Relaxed structures: P6/mmm ThIr5(0001) on R3m InSe(0001)

4 cells of ThIr5(0001) on 7 of InSe(0001), with [2-1-10] along [41-50]; the film is strained by +0.8% and +0.8% in the plane and −0.3% along its normal. The learned potential PET-MAD placed the film on the substrate, for up to three pairs of terminations. DFT then relaxed up to 6 Å on each side of the interface, with the rest of the substrate held and the rest of the film rigid, and the same atoms of each slab alone.

The interface (42 In, 60 Ir, 42 Se and 12 Th atoms), relaxed in r2SCAN+rVV10:
156
Lattice="-2.011 10.4495 0 -8.044 -6.9663 0 0 0 50.4" pbc="T T F"
Se -8.039 -6.96 7.584
Se -6.028 -3.477 7.584
Se -8.039 0.006 7.584
Se -4.017 0.006 7.584
Se -6.028 3.489 7.584
Se -2.006 3.489 7.584
Se -4.017 6.972 7.584
In -8.039 -4.638 8.857
In -6.028 -1.155 8.857
In -2.006 -1.155 8.857
In -8.039 2.328 8.857
In -4.017 2.328 8.857
In -6.028 5.812 8.857
In -2.006 5.812 8.857
In -8.044 -4.644 11.653
In -6.033 -1.161 11.653
In -2.011 -1.161 11.653
In -8.044 2.322 11.653
In -4.022 2.322 11.653
In -6.033 5.805 11.653
In -2.011 5.805 11.653
Se -6.033 -3.483 12.923
Se -8.044 0 12.923
Se -4.022 0 12.923
Se 0 0 12.923
Se -6.033 3.483 12.923
Se -2.011 3.483 12.923
Se -4.022 6.966 12.923
Se -8.044 -4.644 16.028
Se -6.033 -1.161 16.028
Se -2.011 -1.161 16.028
Se -8.044 2.322 16.028
Se -4.022 2.322 16.028
Se -6.033 5.805 16.028
Se -2.011 5.805 16.028
In -8.044 -2.322 17.297
In -4.022 -2.322 17.297
In -6.033 1.161 17.297
In -2.011 1.161 17.297
In -8.044 4.644 17.297
In -4.022 4.644 17.297
In -2.011 8.127 17.297
In -8.044 -2.322 20.085
In -4.022 -2.322 20.085
In -6.033 1.161 20.085
In -2.011 1.161 20.085
In -8.044 4.644 20.085
In -4.022 4.644 20.085
In -2.011 8.127 20.085
Se -8.044 -4.644 21.356
Se -6.033 -1.161 21.356
Se -2.011 -1.161 21.356
Se -8.044 2.322 21.356
Se -4.022 2.322 21.356
Se -6.033 5.805 21.356
Se -2.011 5.805 21.356
Se -8.044 -2.322 24.46
Se -4.022 -2.322 24.46
Se -6.033 1.161 24.46
Se -2.011 1.161 24.46
Se -8.044 4.644 24.46
Se -4.022 4.644 24.46
Se -2.011 8.127 24.46
In -8.045 -6.956 25.695
In -8.042 -0.017 25.699
In -4.015 0.001 25.735
In -6.034 3.499 25.728
In -4.027 6.958 25.707
In -6.01 -3.479 25.751
In -2.032 3.506 25.787
In -6.51 -3.614 28.522
In -8.11 0.03 28.508
In -0.016 -0.012 28.526
In -1.512 3.081 28.545
In -3.993 6.813 28.497
In -4.176 -0.182 28.583
In -6.005 3.591 28.586
Se -4.18 -2.624 29.689
Se -3.686 4.426 29.716
Se -2.123 8.091 29.843
Se -6.059 1.242 29.919
Se -2.11 0.751 30.081
Se -8.114 4.573 30.102
Se -8.162 -2.004 30.21
Ir -7.997 -6.013 32.019
Ir -6.493 -1.772 31.996
Ir -4.995 2.572 31.973
Ir -3.258 7.258 31.965
Ir -3.936 -2.557 32.12
Ir -3.203 4.543 32.126
Ir -2.022 -0.719 32.196
Ir -6.994 0.851 32.221
Ir -2.43 1.985 32.226
Ir -5.923 -4.318 32.256
Ir -9.007 -0.954 32.292
Ir -7.499 3.463 32.27
Th -4.329 0.066 33.954
Th -9.443 1.784 34.025
Th -5.657 5.316 34.016
Th -8.555 -3.404 34.079
Ir -5.541 -2.636 34.227
Ir -7.318 -0.72 34.228
Ir -1.305 0.708 34.222
Ir -6.248 2.346 34.222
Ir -3.722 3.026 34.201
Ir -8.703 4.646 34.235
Ir -2.688 6.035 34.207
Ir -4.372 8.02 34.193
Ir -2.041 -0.787 36.249
Ir -6.014 -4.287 36.258
Ir -3.972 -2.593 36.329
Ir -9.015 -0.856 36.29
Ir -7.077 0.946 36.255
Ir -2.439 1.849 36.314
Ir -7.47 3.56 36.305
Ir -3.002 4.428 36.26
Ir -7.996 -6.098 36.46
Ir -6.466 -1.656 36.482
Ir -4.979 2.62 36.465
Ir -3.464 7.055 36.465
Th -8.514 -3.432 38.245
Th -4.492 0.051 38.245
Th -9.52 1.792 38.245
Th -5.498 5.275 38.245
Ir -5.534 -2.94 38.538
Ir -7.47 -0.408 38.538
Ir -1.512 0.544 38.538
Ir -6.54 2.285 38.538
Ir -3.448 3.075 38.538
Ir -8.476 4.817 38.538
Ir -2.518 5.768 38.538
Ir -4.454 8.3 38.538
Ir -7.953 -6.221 40.579
Ir -3.931 -2.738 40.579
Ir -6.338 -1.553 40.577
Ir -8.959 -0.996 40.579
Ir -2.316 1.93 40.577
Ir -4.936 2.487 40.579
Ir -7.344 3.671 40.577
Ir -3.322 7.155 40.577
Ir -6.132 -4.238 40.788
Ir -2.11 -0.755 40.788
Ir -7.138 0.987 40.788
Ir -3.116 4.47 40.788
Th -8.52 -3.415 42.447
Th -4.498 0.069 42.447
Th -9.526 1.81 42.447
Th -5.504 5.293 42.447
Ir -5.317 -2.465 42.847
Ir -7.594 -0.917 42.848
Ir -1.295 1.019 42.847
Ir -3.572 2.566 42.848
Ir -6.323 2.76 42.847
Ir -8.6 4.308 42.848
Ir -2.301 6.243 42.847
Ir -4.578 7.791 42.848

The strained slab of P6/mmm ThIr5(0001) alone (60 Ir and 12 Th atoms), relaxed in r2SCAN+rVV10:
72
Lattice="-2.011 10.4495 0 -8.044 -6.9663 0 0 0 24" pbc="T T F"
Ir -7.886 -6.005 6.591
Ir -6.383 -1.64 6.592
Ir -4.869 2.702 6.591
Ir -3.368 7.066 6.592
Ir -5.87 -4.254 6.763
Ir -3.867 -2.522 6.78
Ir -8.894 -0.782 6.779
Ir -1.901 -0.752 6.76
Ir -6.925 0.988 6.758
Ir -2.352 1.851 6.784
Ir -7.376 3.596 6.783
Ir -2.853 4.454 6.762
Th -8.488 -3.347 8.482
Th -4.286 0.07 8.482
Th -9.312 1.81 8.472
Th -5.472 5.361 8.484
Ir -5.529 -2.631 8.795
Ir -7.231 -0.639 8.792
Ir -1.126 0.71 8.793
Ir -6.155 2.451 8.793
Ir -3.594 2.967 8.794
Ir -8.622 4.707 8.794
Ir -2.512 6.077 8.795
Ir -4.213 8.068 8.792
Ir -5.904 -4.245 10.806
Ir -1.959 -0.735 10.806
Ir -6.986 1.006 10.806
Ir -2.886 4.463 10.806
Ir -3.861 -2.58 10.873
Ir -8.888 -0.838 10.873
Ir -2.312 1.889 10.869
Ir -7.34 3.63 10.869
Ir -7.88 -6.065 11.046
Ir -6.339 -1.598 11.043
Ir -4.863 2.644 11.045
Ir -3.322 7.11 11.043
Th -8.403 -3.392 12.805
Th -4.381 0.091 12.805
Th -9.409 1.833 12.805
Th -5.387 5.316 12.805
Ir -5.423 -2.899 13.099
Ir -7.359 -0.368 13.098
Ir -1.401 0.584 13.099
Ir -6.429 2.325 13.099
Ir -3.337 3.115 13.098
Ir -8.365 4.857 13.098
Ir -2.407 5.808 13.099
Ir -4.343 8.34 13.098
Ir -7.842 -6.181 15.139
Ir -3.82 -2.698 15.139
Ir -6.228 -1.513 15.137
Ir -8.848 -0.956 15.139
Ir -2.205 1.97 15.137
Ir -4.826 2.527 15.139
Ir -7.233 3.712 15.137
Ir -3.211 7.195 15.137
Ir -6.021 -4.198 15.349
Ir -1.999 -0.714 15.349
Ir -7.027 1.027 15.349
Ir -3.005 4.51 15.349
Th -8.409 -3.374 17.008
Th -4.388 0.109 17.008
Th -9.415 1.85 17.008
Th -5.393 5.333 17.008
Ir -5.206 -2.424 17.408
Ir -7.484 -0.877 17.409
Ir -1.184 1.059 17.408
Ir -3.462 2.606 17.409
Ir -6.212 2.8 17.408
Ir -8.489 4.348 17.409
Ir -2.19 6.284 17.408
Ir -4.467 7.831 17.409

The interface (42 In, 60 Ir, 42 Se and 12 Th atoms), relaxed in r2SCAN+rVV10:
156
Lattice="-2.011 10.4495 0 -8.044 -6.9663 0 0 0 50.4" pbc="T T F"
Se -8.039 -6.96 7.558
Se -6.028 -3.477 7.558
Se -8.039 0.006 7.558
Se -4.017 0.006 7.558
Se -6.028 3.489 7.558
Se -2.006 3.489 7.558
Se -4.017 6.972 7.558
In -8.039 -4.638 8.831
In -6.028 -1.155 8.831
In -2.006 -1.155 8.831
In -8.039 2.328 8.831
In -4.017 2.328 8.831
In -6.028 5.812 8.831
In -2.006 5.812 8.831
In -8.044 -4.644 11.626
In -6.033 -1.161 11.626
In -2.011 -1.161 11.626
In -8.044 2.322 11.626
In -4.022 2.322 11.626
In -6.033 5.805 11.626
In -2.011 5.805 11.626
Se -6.033 -3.483 12.897
Se -8.044 0 12.897
Se -4.022 0 12.897
Se 0 0 12.897
Se -6.033 3.483 12.897
Se -2.011 3.483 12.897
Se -4.022 6.966 12.897
Se -8.044 -4.644 16.001
Se -6.033 -1.161 16.001
Se -2.011 -1.161 16.001
Se -8.044 2.322 16.001
Se -4.022 2.322 16.001
Se -6.033 5.805 16.001
Se -2.011 5.805 16.001
In -8.044 -2.322 17.271
In -4.022 -2.322 17.271
In -6.033 1.161 17.271
In -2.011 1.161 17.271
In -8.044 4.644 17.271
In -4.022 4.644 17.271
In -2.011 8.127 17.271
In -8.044 -2.322 20.059
In -4.022 -2.322 20.059
In -6.033 1.161 20.059
In -2.011 1.161 20.059
In -8.044 4.644 20.059
In -4.022 4.644 20.059
In -2.011 8.127 20.059
Se -8.044 -4.644 21.329
Se -6.033 -1.161 21.329
Se -2.011 -1.161 21.329
Se -8.044 2.322 21.329
Se -4.022 2.322 21.329
Se -6.033 5.805 21.329
Se -2.011 5.805 21.329
Se -8.044 -2.322 24.433
Se -4.022 -2.322 24.433
Se -6.033 1.161 24.433
Se -2.011 1.161 24.433
Se -8.044 4.644 24.433
Se -4.022 4.644 24.433
Se -2.011 8.127 24.433
In -6.029 -3.489 25.661
In -8.028 -0.014 25.706
In -4.039 -0.002 25.714
In -0.014 0.026 25.704
In -6.045 3.455 25.739
In -2.029 3.486 25.703
In -3.99 7.007 25.723
In -8.159 0.605 28.426
In -9.818 2.895 28.4
In -4.579 6.464 28.43
In -6.109 -3.392 28.482
In -1.56 3.152 28.523
In -5.774 3.895 28.514
In -4.125 -0.258 28.604
Se -8.18 4.623 29.647
Se -7.914 -1.81 29.676
Se -1.79 0.567 29.74
Se -5.98 1.482 29.797
Se -2.752 7.274 30.253
Se -4.202 -2.569 30.355
Se -3.242 3.866 30.515
Ir -7.73 -1.401 32.078
Ir -1.893 0.172 32.129
Ir -6.462 2.155 32.116
Ir -8.257 4.423 32.063
Ir -2.486 5.655 32.111
Ir -4.329 7.857 32.107
Ir -5.808 -3.33 32.158
Ir -3.701 2.27 32.254
Th -4.719 -0.43 32.538
Th -0.686 2.977 32.509
Th -9.445 1.512 32.602
Th -5.497 4.908 32.584
Ir -8.093 -6.408 34.158
Ir -4.064 -2.941 34.155
Ir -7.066 0.485 34.163
Ir -3.025 3.984 34.196
Ir -9.111 -1.153 34.337
Ir -7.574 3.153 34.346
Ir -6.046 -4.708 34.374
Ir -6.639 -2.144 34.391
Ir -2.001 -1.245 34.352
Ir -2.638 1.313 34.435
Ir -5.099 2.305 34.433
Ir -3.572 6.608 34.356
Ir -7.478 -0.792 36.449
Ir -1.344 0.266 36.445
Ir -6.716 1.768 36.436
Ir -8.773 4.251 36.435
Ir -2.628 5.287 36.435
Ir -4.768 7.719 36.429
Ir -5.42 -3.181 36.455
Ir -3.471 2.699 36.477
Th -8.531 -3.781 36.582
Th -4.5 -0.283 36.588
Th -5.643 4.812 36.581
Th -1.646 8.264 36.586
Ir -8.12 -6.227 38.627
Ir -5.857 -4.78 38.632
Ir -4.098 -2.744 38.627
Ir -6.735 -2.238 38.632
Ir -1.835 -1.297 38.632
Ir -9.126 -1.002 38.627
Ir -6.863 0.444 38.632
Ir -2.713 1.245 38.632
Ir -5.104 2.481 38.627
Ir -7.741 2.987 38.632
Ir -2.841 3.928 38.632
Ir -3.719 6.47 38.632
Th -8.576 -3.849 40.763
Ir -5.566 -3.263 40.778
Ir -7.581 -0.944 40.777
Th -4.554 -0.366 40.763
Ir -1.544 0.22 40.778
Th -9.582 1.376 40.763
Ir -6.571 1.962 40.778
Ir -3.559 2.539 40.777
Ir -8.587 4.281 40.777
Th -5.56 4.859 40.763
Ir -2.549 5.445 40.778
Ir -4.565 7.764 40.777
Ir -6.026 -4.728 42.85
Ir -2.004 -1.245 42.85
Ir -7.032 0.497 42.85
Ir -3.01 3.98 42.85
Ir -8.086 -6.426 42.854
Ir -4.064 -2.942 42.854
Ir -6.609 -2.129 42.855
Ir -9.091 -1.201 42.854
Ir -2.587 1.354 42.855
Ir -5.07 2.282 42.854
Ir -7.614 3.095 42.855
Ir -3.592 6.578 42.855

The strained slab of P6/mmm ThIr5(0001) alone (60 Ir and 12 Th atoms), relaxed in r2SCAN+rVV10:
72
Lattice="-2.011 10.4495 0 -8.044 -6.9663 0 0 0 24" pbc="T T F"
Ir -6.049 -3.323 6.683
Ir -7.801 -1.317 6.679
Ir -2.027 0.16 6.683
Ir -3.778 2.166 6.679
Ir -6.351 2.512 6.687
Ir -8.088 4.517 6.69
Ir -2.33 5.996 6.688
Ir -4.066 7.999 6.69
Th -4.762 -0.451 6.955
Th -9.365 1.653 7.014
Th -0.739 3.032 6.954
Th -5.344 5.136 7.012
Ir -8.061 -6.328 8.641
Ir -4.039 -2.845 8.64
Ir -7.02 0.604 8.64
Ir -2.998 4.087 8.64
Ir -6.602 -2.048 8.917
Ir -9.073 -1.072 8.947
Ir -2.58 1.434 8.917
Ir -5.051 2.411 8.948
Ir -7.576 3.209 8.934
Ir -3.554 6.692 8.935
Ir -5.994 -4.629 8.953
Ir -1.972 -1.147 8.953
Ir -5.36 -3.053 10.962
Ir -7.425 -0.665 10.959
Ir -1.338 0.429 10.962
Ir -6.638 1.86 10.955
Ir -3.402 2.819 10.958
Ir -8.77 4.336 10.957
Ir -2.615 5.343 10.955
Ir -4.749 7.82 10.957
Th -8.46 -3.655 11.083
Th -4.439 -0.171 11.083
Th -5.644 4.892 11.085
Th -1.622 8.375 11.085
Ir -8.086 -6.127 13.135
Ir -5.822 -4.68 13.139
Ir -4.064 -2.644 13.135
Ir -6.7 -2.138 13.139
Ir -1.8 -1.197 13.139
Ir -9.091 -0.902 13.135
Ir -6.828 0.544 13.139
Ir -2.678 1.345 13.139
Ir -5.069 2.581 13.135
Ir -7.706 3.087 13.139
Ir -2.806 4.028 13.139
Ir -3.684 6.57 13.139
Th -8.542 -3.749 15.271
Ir -5.531 -3.163 15.285
Ir -7.547 -0.844 15.285
Th -4.52 -0.266 15.271
Ir -1.509 0.32 15.285
Th -9.547 1.476 15.271
Ir -6.537 2.062 15.285
Ir -3.525 2.639 15.285
Ir -8.552 4.381 15.285
Th -5.525 4.959 15.271
Ir -2.514 5.545 15.285
Ir -4.53 7.864 15.285
Ir -8.051 -6.325 17.362
Ir -5.991 -4.628 17.358
Ir -4.029 -2.842 17.362
Ir -6.574 -2.029 17.362
Ir -9.057 -1.101 17.362
Ir -1.969 -1.144 17.358
Ir -6.997 0.597 17.358
Ir -2.552 1.454 17.362
Ir -5.035 2.382 17.362
Ir -7.579 3.196 17.362
Ir -2.975 4.08 17.358
Ir -3.557 6.679 17.362
